Relaxed structures from a DFT study of one Kr atom in amorphous sp²-bonded BN

They can include metastable forms, forms that only their symmetry keeps from distorting, and reference structures, such as a clean host or a free molecule. Many lattices were held, and may come from another functional. Learned potentials proposed many of the starting structures, and made any amorphous part.

A cell of the film with one added Kr (66 B, 1 Kr and 66 N atoms), relaxed in r2SCAN+rVV10:
133
Lattice="10.7095 0.0371 0.2202 0.0365 11.1966 -0.1122 0.2202 -0.1127 10.8775" pbc="T T T"
N 5.974 3.089 0.319
B 6.053 4.576 0.339
N 4.011 1.507 0.367
B 9.74 2.707 0.424
N 2.401 7.075 0.357
B 9.338 7.709 0.389
N 6.813 0.726 0.461
B 7.09 2.18 0.599
B 3.407 8.09 0.568
N 10.452 1.431 0.667
N 1.6 4.717 0.719
B 9.846 9.925 0.821
N 8.347 2.837 0.876
N 5.851 9.656 0.92
B 2.445 5.831 1.075
N 8.521 6.779 1.14
N 10.249 8.579 1.135
B 6.584 10.898 1.317
B 0.571 1.515 1.558
B 1.828 3.568 1.55
N 6.889 4.941 1.622
B 3.646 1.853 1.685
B 7.216 6.415 1.654
B 5.541 8.463 1.713
B 8.164 3.934 1.84
N 4.146 8.058 1.802
N 3.199 3.254 1.884
B 9.499 6.037 1.925
N 9.437 4.651 2.017
N 0.661 2.894 2.115
N 9.617 10.676 2.067
N 3.346 5.693 2.217
B 0.078 8.105 2.208
N 1.169 0.403 2.28
N 6.43 7.424 2.346
B 3.874 4.367 2.471
N 7.198 11.056 2.647
N 10.546 6.736 2.664
B 3.649 7.019 2.711
N 3.614 0.947 2.808
B 10.462 3.986 2.751
B 8.432 10.353 2.822
B 6.383 4.148 2.857
B 10.672 11.059 2.91
B 2.373 0.333 3.111
N 1.029 8.718 3.166
N 7.527 3.432 3.292
N 5.05 4.068 3.303
B 0.168 6.037 3.642
B 5.943 7.56 3.709
B 1.108 9.982 3.925
B 6.734 0.468 3.981
B 4.419 1.143 4.018
N 10.667 4.667 4.049
N 3.064 7.407 4.042
B 1.706 7.75 4.009
N 8.552 9.488 3.989
N 6.119 8.913 4.192
N 2.34 10.706 4.191
N 5.366 0.112 4.427
N 10.609 10.8 4.372
B 7.973 2.703 4.455
N 5.225 6.633 4.55
B 4.741 3.586 4.659
B 7.464 8.91 4.704
B 5.172 9.886 4.651
N 7.687 1.333 4.829
N 0.768 6.885 4.758
N 4.24 2.277 4.912
B 9.381 10.262 4.87
B 3.956 7.098 5.107
Kr 1.016 2.163 5.279
B 10.08 4.281 5.281
B 5.846 5.647 5.347
B 3.191 10.728 5.354
N 8.793 3.547 5.533
N 4.056 9.577 5.482
N 7.24 5.822 5.718
N 5.012 4.491 5.761
B 0.538 6.107 5.788
N 7.748 8.37 6.048
N 8.748 10.633 6.15
B 8.173 0.806 6.176
B 3.795 1.895 6.242
B 7.819 4.605 6.222
N 3.338 0.528 6.499
N 10.67 5.039 6.464
N 3.725 7.378 6.538
B 7.579 7.034 6.563
B 3.765 8.833 6.678
B 8.333 9.422 6.88
B 4.375 4.242 7.041
B 8.827 3.018 7.173
N 8.248 1.676 7.305
N 3.84 2.891 7.272
N 7.912 4.233 7.56
B 3.493 -0.055 7.836
N 10.21 3.142 7.846
B 10.364 4.518 7.788
B 3.641 6.6 7.795
N 7.974 6.782 7.932
N 3.512 9.632 7.895
N 4.221 5.289 8.072
B 8.381 5.425 8.226
N 8.713 9.111 8.248
B 8.55 1.063 8.564
B 3.766 2.401 8.626
N 9.724 5.362 8.727
B 8.717 7.766 8.706
N 2.909 7.366 8.823
N 3.576 0.947 8.894
N 7.737 -0.042 9.004
B 3.432 8.734 9.063
B 10.29 2.727 9.2
B 8.799 10.139 9.243
N 9.652 1.429 9.421
B 4.717 4.719 9.404
B 10.402 6.311 9.479
N 4.269 3.314 9.631
N 1.02 5.837 9.674
N 5.425 10.767 9.716
N 9.617 7.485 9.825
B 2.166 6.74 9.892
B 6.718 0.104 10.012
B 4.313 0.549 10.067
N 10.725 3.487 10.378
N 5.585 5.315 10.362
N 3.941 8.956 10.427
N 9.691 10.365 10.402
B 10.019 0.566 10.528
B 0.91 4.583 10.451
B 4.883 2.624 10.715
B 5.149 9.731 10.66

A cell of the film with one added Kr (66 B, 1 Kr and 66 N atoms), relaxed in r2SCAN+rVV10:
133
Lattice="10.7095 0.0371 0.2202 0.0365 11.1966 -0.1122 0.2202 -0.1127 10.8775" pbc="T T T"
N 2.165 4.19 0.051
N 4.476 5.216 0.118
N 5.901 3.178 0.186
N 3.959 1.582 0.28
N 2.673 6.981 0.338
N 6.729 0.81 0.381
B 9.343 7.491 0.416
B 6.995 2.263 0.479
B 9.743 3.027 0.553
B 5.71 4.557 0.632
B 3.386 8.192 0.599
N 10.296 1.597 0.826
N 8.214 2.913 0.824
N 5.786 9.752 0.889
B 9.816 9.821 0.861
B 3.532 5.95 0.951
N 8.537 6.458 1.153
N 10.132 8.425 1.212
B 2.252 3.498 1.299
B 6.554 10.985 1.264
B 0.682 1.522 1.478
B 3.799 1.905 1.682
N 6.525 5.049 1.75
B 7.167 6.388 1.739
B 5.545 8.567 1.744
N 9.755 4.197 1.807
B 9.589 5.702 1.847
N 4.152 8.158 1.846
N 3.569 3.345 1.944
N 1.14 2.853 1.997
B 8.383 3.547 2.039
N 9.647 10.609 2.078
N 1.204 0.334 2.163
N 3.602 5.763 2.398
N 6.508 7.562 2.394
B 0.11 3.716 2.474
B 10.688 7.92 2.519
N 7.207 11.14 2.581
B 4.081 4.402 2.724
N 10.528 6.462 2.684
N 3.635 0.989 2.774
B 3.68 7.126 2.839
B 8.426 10.403 2.809
B 10.73 11.015 2.868
B 2.417 0.255 2.989
B 6.465 4.172 2.986
N 7.67 3.443 3.313
N 0.892 8.499 3.316
N 5.214 4.041 3.626
B 0.291 5.755 3.674
B 5.982 7.668 3.781
B 6.758 0.539 3.934
B 1.096 9.861 3.892
B 4.349 1.249 4.047
N 10.764 4.366 3.97
N 8.518 9.596 4.005
N 2.376 10.582 4.03
B 1.686 7.538 4.12
N 3.118 7.566 4.134
N 6.101 9.05 4.237
N 5.388 0.288 4.42
N 10.674 10.79 4.352
B 8.105 2.659 4.505
N 1.041 6.403 4.747
N 5.301 6.766 4.699
B 7.455 9 4.737
B 5.193 10.069 4.685
N 7.754 1.307 4.822
B 4.693 3.581 4.917
B 9.429 10.286 4.859
N 3.969 2.339 4.972
B 4.016 7.307 5.175
B 10.32 4.01 5.261
B 3.048 10.773 5.306
N 8.916 3.433 5.546
B 5.769 5.662 5.466
N 4.099 9.825 5.56
N 7.221 5.708 5.741
B 1.423 5.519 5.884
N 4.783 4.581 5.985
N 7.803 8.357 6.029
N 0.49 4.443 6.05
B 8.209 0.756 6.202
B 3.259 1.972 6.189
B 7.933 4.536 6.22
N 8.839 10.613 6.175
N 2.871 0.582 6.458
B 7.746 6.969 6.46
N 3.772 7.649 6.588
B 3.795 9.072 6.737
B 3.528 4.436 6.766
N 2.521 5.562 6.909
B 8.448 9.375 6.889
B 8.934 2.909 7.171
N 3.159 3.023 7.19
N 8.211 1.619 7.339
B 2.948 6.889 7.457
N 8.134 4.191 7.558
B 10.764 4.23 7.604
N 8.399 6.715 7.714
B 3.175 0.041 7.801
N 10.306 2.918 7.821
N 3.317 9.768 7.923
B 8.822 5.372 7.986
N 8.876 9.062 8.263
N 10.209 5.326 8.368
B 3.466 2.461 8.487
B 8.484 0.997 8.605
B 8.972 7.69 8.622
N 3.404 1.026 8.822
N 2.666 7.487 8.788
N 7.732 11.023 8.895
B 3.243 8.846 9.08
B 10.249 2.629 9.205
Kr 5.994 7.217 9.286
B 8.831 10.091 9.281
N 4.224 3.287 9.403
B 10.573 6.176 9.405
N 9.496 1.417 9.524
N 5.312 10.829 9.659
N 9.67 7.25 9.832
N 1.092 5.777 9.86
B 2.208 6.71 9.949
B 6.646 0.091 9.956
B 4.189 0.606 9.971
B 1.11 4.395 10.247
N 10.716 3.479 10.269
B 3.743 4.284 10.299
B 4.883 2.589 10.511
N 3.778 9.096 10.456
N 9.663 10.369 10.491
B 9.866 0.648 10.7
B 5.029 9.837 10.654

A cell of the film with one added Kr (66 B, 1 Kr and 66 N atoms), relaxed in r2SCAN+rVV10:
133
Lattice="10.7095 0.0371 0.2202 0.0365 11.1966 -0.1122 0.2202 -0.1127 10.8775" pbc="T T T"
N 2.164 4.335 0.068
N 4.504 5.326 0.069
N 5.891 3.238 0.158
N 3.969 1.616 0.278
N 2.66 7.06 0.332
N 6.757 0.868 0.394
B 6.989 2.328 0.479
B 9.282 7.527 0.505
B 9.742 3.092 0.594
B 5.702 4.617 0.621
B 3.443 8.235 0.556
N 8.204 2.986 0.831
N 5.871 9.765 0.833
N 10.283 1.66 0.88
B 3.53 6.02 0.922
B 9.828 9.849 0.87
N 10.129 8.45 1.236
B 2.267 3.582 1.28
N 8.519 6.482 1.266
B 6.611 11.008 1.252
B 0.688 1.588 1.505
B 3.802 1.957 1.669
B 5.583 8.602 1.716
N 6.482 5.07 1.785
B 7.141 6.4 1.804
N 4.191 8.212 1.805
N 3.592 3.411 1.895
N 9.743 4.218 1.882
B 9.592 5.728 1.914
N 1.17 2.923 1.983
B 8.374 3.565 2.074
N 9.659 10.626 2.093
N 1.197 0.401 2.19
N 3.621 5.824 2.376
N 6.493 7.596 2.435
B 0.142 3.759 2.506
B 10.726 7.954 2.519
N 7.239 11.108 2.59
B 4.087 4.458 2.705
N 10.576 6.495 2.69
N 3.634 1.053 2.768
B 3.724 7.188 2.809
B 8.448 10.35 2.826
B 10.73 11.049 2.884
B 2.418 0.322 2.998
B 6.436 4.17 3.014
N 7.644 3.436 3.339
N 0.955 8.548 3.279
N 5.177 4.052 3.645
B 0.372 5.81 3.672
N 0.153 4.379 3.78
B 5.979 7.707 3.82
B 6.805 0.553 3.924
B 1.123 9.9 3.884
B 4.337 1.305 4.048
N 8.548 9.49 3.992
N 2.384 10.647 4.037
B 1.758 7.609 4.088
N 3.191 7.649 4.111
N 6.107 9.087 4.308
N 5.418 0.365 4.392
N 10.67 10.777 4.361
B 8.148 2.662 4.521
N 1.114 6.487 4.724
N 5.325 6.781 4.736
B 5.214 10.147 4.696
N 7.854 1.286 4.817
B 7.471 8.954 4.776
B 4.605 3.606 4.924
B 9.45 10.19 4.85
N 3.864 2.368 4.98
B 4.048 7.357 5.177
B 10.316 4.136 5.271
B 3.027 10.842 5.327
N 8.961 3.473 5.54
B 5.734 5.648 5.493
N 4.114 9.935 5.576
N 7.176 5.654 5.804
B 1.404 5.645 5.908
N 4.7 4.599 5.99
N 0.379 4.674 6.092
N 7.791 8.275 6.071
B 8.398 0.712 6.159
B 3.142 2.019 6.206
N 8.855 10.505 6.163
B 7.924 4.499 6.257
N 2.772 0.627 6.49
B 7.607 6.923 6.58
N 3.774 7.721 6.577
B 3.796 9.148 6.728
B 3.453 4.475 6.79
N 2.495 5.635 6.942
B 8.41 9.318 6.921
B 9.099 2.936 7.161
N 3.046 3.069 7.218
N 8.6 1.56 7.266
Kr 5.832 1.711 7.302
B 2.955 6.957 7.459
N 8.156 4.13 7.583
B 10.722 4.412 7.658
B 3.093 0.091 7.829
N 10.44 3.056 7.871
N 8.057 6.68 7.942
N 3.306 9.825 7.919
B 8.669 5.37 8.108
N 8.733 9.042 8.333
N 10.072 5.447 8.434
B 3.354 2.505 8.528
B 8.688 1.015 8.581
N 2.67 7.548 8.781
B 8.72 7.682 8.764
N 3.305 1.059 8.873
N 7.776 -0.055 9.007
B 3.287 8.885 9.057
B 10.35 2.712 9.244
B 8.826 10.126 9.307
N 4.152 3.333 9.423
N 9.638 1.468 9.536
B 10.467 6.288 9.47
N 5.356 10.913 9.63
B 6.695 0.189 9.94
N 1.028 5.903 9.879
B 2.18 6.802 9.948
N 9.526 7.305 9.931
B 4.182 0.646 9.97
N 10.734 3.569 10.333
B 3.743 4.383 10.288
B 1.092 4.527 10.285
N 3.894 9.1 10.393
B 4.861 2.646 10.505
N 9.688 10.411 10.501
B 5.123 9.869 10.59
B 9.912 0.701 10.729

A cell of the film (66 B and 66 N atoms), relaxed in r2SCAN+rVV10:
132
Lattice="10.7095 0.0371 0.2202 0.0365 11.1966 -0.1122 0.2202 -0.1127 10.8775" pbc="T T T"
N 5.965 3.11 0.332
N 4.013 1.52 0.366
B 9.723 2.703 0.403
B 6.045 4.596 0.36
N 2.421 7.071 0.365
B 9.35 7.677 0.39
N 6.809 0.743 0.453
B 7.08 2.198 0.594
B 3.417 8.097 0.566
N 10.417 1.421 0.667
N 1.613 4.714 0.737
B 9.823 9.906 0.821
N 8.337 2.858 0.862
N 5.852 9.671 0.917
B 2.46 5.832 1.088
N 10.251 8.564 1.139
N 8.526 6.771 1.169
B 6.571 10.921 1.314
B 0.558 1.494 1.538
B 1.855 3.556 1.553
B 3.647 1.854 1.686
N 6.883 4.95 1.654
B 7.218 6.423 1.691
B 5.549 8.483 1.723
N 4.16 8.064 1.795
N 3.228 3.263 1.885
B 8.165 3.934 1.851
B 9.51 6.025 1.95
N 9.444 4.637 2.041
N 0.69 2.864 2.093
N 9.574 10.658 2.06
N 3.357 5.701 2.237
B 0.074 8.103 2.228
N 1.132 0.375 2.259
N 6.436 7.446 2.382
B 3.889 4.373 2.487
B 10.498 3.96 2.722
N 10.569 6.724 2.675
B 3.667 7.034 2.712
N 7.162 11.079 2.655
N 3.573 0.949 2.804
B 8.387 10.354 2.823
B 6.386 4.138 2.882
B 10.623 11.065 2.901
B 2.323 0.351 3.11
N 1 8.737 3.211
N 7.536 3.414 3.292
N 5.054 4.063 3.335
B 0.245 6.003 3.627
B 5.931 7.584 3.74
B 1.048 10.023 3.947
B 6.695 0.492 3.989
B 4.343 1.178 4.034
N 10.778 4.619 4.011
N 3.105 7.451 4.044
B 1.733 7.774 4.017
N 8.508 9.481 3.984
N 6.059 8.954 4.213
N 2.265 10.77 4.211
N 5.324 0.172 4.448
B 8.012 2.676 4.438
N 10.544 10.846 4.373
N 5.255 6.643 4.604
B 4.694 3.591 4.685
N 0.841 6.841 4.745
B 7.415 8.917 4.712
B 5.116 9.941 4.667
N 7.676 1.326 4.836
N 4.089 2.317 4.917
B 9.329 10.261 4.865
B 3.976 7.124 5.126
B 10.194 4.223 5.238
B 5.866 5.62 5.36
B 3.099 10.782 5.38
N 8.908 3.495 5.487
N 3.991 9.647 5.497
N 7.282 5.763 5.683
N 5.002 4.485 5.786
B 0.697 6.011 5.751
N 7.717 8.335 6.042
B 8.165 0.787 6.176
B 3.634 1.949 6.249
B 7.908 4.564 6.174
N 0.167 4.872 6.188
N 8.695 10.6 6.152
N 3.193 0.58 6.525
B 7.604 6.986 6.535
N 3.714 7.421 6.546
B 3.719 8.882 6.685
B 8.293 9.387 6.885
B 8.931 2.975 7.136
B 4.334 4.268 7.055
N 8.298 1.662 7.291
N 3.736 2.94 7.285
N 8.023 4.19 7.507
B 10.51 4.446 7.733
N 10.322 3.071 7.813
B 3.639 6.637 7.806
B 3.418 -0.012 7.851
N 8.031 6.731 7.896
N 3.46 9.672 7.908
N 4.216 5.324 8.085
B 8.495 5.388 8.148
N 8.674 9.076 8.26
B 8.558 1.057 8.556
B 3.727 2.437 8.636
N 9.851 5.351 8.607
B 8.728 7.724 8.698
N 2.896 7.393 8.831
N 3.558 0.979 8.905
N 7.729 -0.043 8.991
B 3.408 8.765 9.071
B 10.33 2.7 9.191
B 8.772 10.121 9.239
N 9.643 1.428 9.428
B 4.715 4.746 9.417
B 10.453 6.286 9.44
N 4.27 3.336 9.633
N 1.052 5.825 9.69
N 5.416 10.782 9.712
N 9.623 7.42 9.821
B 2.179 6.743 9.905
B 6.714 0.115 10.004
B 4.309 0.567 10.064
N 10.734 3.481 10.37
N 5.578 5.337 10.384
N 3.935 8.973 10.431
N 9.667 10.346 10.397
B 9.991 0.552 10.532
B 0.93 4.576 10.461
B 4.878 2.644 10.719
B 5.145 9.746 10.659

A cell of the film (66 B and 66 N atoms), relaxed in r2SCAN+rVV10:
132
Lattice="10.7095 0.0371 0.2202 0.0365 11.1966 -0.1122 0.2202 -0.1127 10.8775" pbc="T T T"
N 2.183 4.232 0.01
N 5.981 3.162 0.246
N 4.566 5.213 0.189
N 4.011 1.603 0.336
B 9.735 2.724 0.348
N 2.707 6.956 0.291
N 6.798 0.789 0.396
B 9.356 7.607 0.448
B 7.109 2.232 0.524
B 3.408 8.176 0.552
N 10.393 1.44 0.678
B 5.811 4.536 0.653
N 8.336 2.894 0.812
B 9.873 9.847 0.848
N 5.824 9.72 0.872
B 3.571 5.971 0.957
N 10.28 8.497 1.188
B 2.123 3.58 1.279
N 8.485 6.782 1.279
B 6.597 10.95 1.264
B 0.639 1.591 1.458
B 3.751 1.956 1.716
N 6.797 4.962 1.742
B 5.502 8.568 1.745
N 0.868 3.032 1.824
B 7.178 6.462 1.792
N 4.1 8.2 1.83
B 8.191 3.901 1.867
N 3.401 3.373 1.993
N 9.47 4.616 2.004
B 9.509 6.006 2.033
N 9.669 10.64 2.068
N 1.179 0.499 2.26
N 3.578 5.808 2.405
N 6.354 7.498 2.431
B 10.606 3.98 2.636
B 10.779 8.07 2.552
N 7.229 11.075 2.587
B 3.987 4.424 2.736
N 3.647 1.036 2.81
N 10.551 6.67 2.789
B 3.656 7.173 2.832
B 8.457 10.351 2.803
B 10.707 11.102 2.899
B 6.443 4.118 3.038
B 2.391 0.395 3.077
N 7.608 3.368 3.277
N 0.972 8.637 3.356
N 5.149 4.069 3.597
N 0.129 4.468 3.732
B 0.325 5.905 3.731
B 5.93 7.656 3.831
B 6.794 0.521 3.92
B 1.102 9.979 3.949
N 8.556 9.495 3.974
B 4.378 1.267 4.074
N 3.166 7.625 4.145
N 2.353 10.729 4.117
B 1.735 7.655 4.165
N 6.104 9.043 4.264
N 5.422 0.301 4.414
B 8.126 2.638 4.44
N 10.626 10.848 4.371
B 7.473 8.935 4.728
B 5.212 10.091 4.693
N 7.804 1.275 4.792
N 1.076 6.536 4.813
N 5.299 6.759 4.77
B 9.411 10.244 4.849
B 4.672 3.6 4.918
N 3.986 2.342 5.016
B 10.332 4.111 5.215
B 4.027 7.318 5.203
B 3.07 10.839 5.365
N 8.95 3.447 5.479
B 5.768 5.646 5.499
N 4.112 9.872 5.571
N 7.223 5.675 5.722
B 1.425 5.606 5.917
N 4.783 4.579 5.997
N 7.798 8.276 6.026
N 0.443 4.57 6.054
B 8.233 0.727 6.16
B 7.943 4.503 6.171
N 8.784 10.546 6.155
B 3.295 1.997 6.25
N 2.904 0.62 6.534
B 7.65 6.92 6.522
N 3.772 7.687 6.598
B 3.803 9.11 6.74
B 3.538 4.452 6.797
N 2.539 5.585 6.926
B 8.392 9.318 6.881
B 8.973 2.911 7.11
N 8.289 1.602 7.281
N 3.192 3.048 7.253
N 8.116 4.143 7.508
B 2.959 6.914 7.464
B 10.702 4.319 7.594
N 10.335 2.972 7.785
B 3.2 0.067 7.86
N 8.122 6.667 7.877
N 3.336 9.793 7.937
B 8.686 5.344 8.045
N 8.76 9.012 8.269
N 10.086 5.363 8.396
B 8.532 0.991 8.547
B 3.508 2.48 8.547
B 8.792 7.654 8.705
N 2.658 7.506 8.778
N 3.423 1.047 8.891
N 7.753 11.058 8.871
B 10.307 2.634 9.149
B 3.278 8.842 9.063
B 8.794 10.059 9.257
N 9.584 1.383 9.448
B 10.505 6.215 9.425
N 4.298 3.295 9.455
N 5.352 10.858 9.674
N 1.057 5.796 9.827
B 2.2 6.707 9.923
N 9.609 7.279 9.87
B 6.688 0.116 9.96
B 4.228 0.627 10.024
B 1.1 4.418 10.233
N 10.729 3.452 10.277
B 3.804 4.29 10.338
N 3.861 9.054 10.405
N 9.666 10.304 10.436
B 9.952 0.531 10.57
B 4.954 2.594 10.568
B 5.088 9.818 10.625
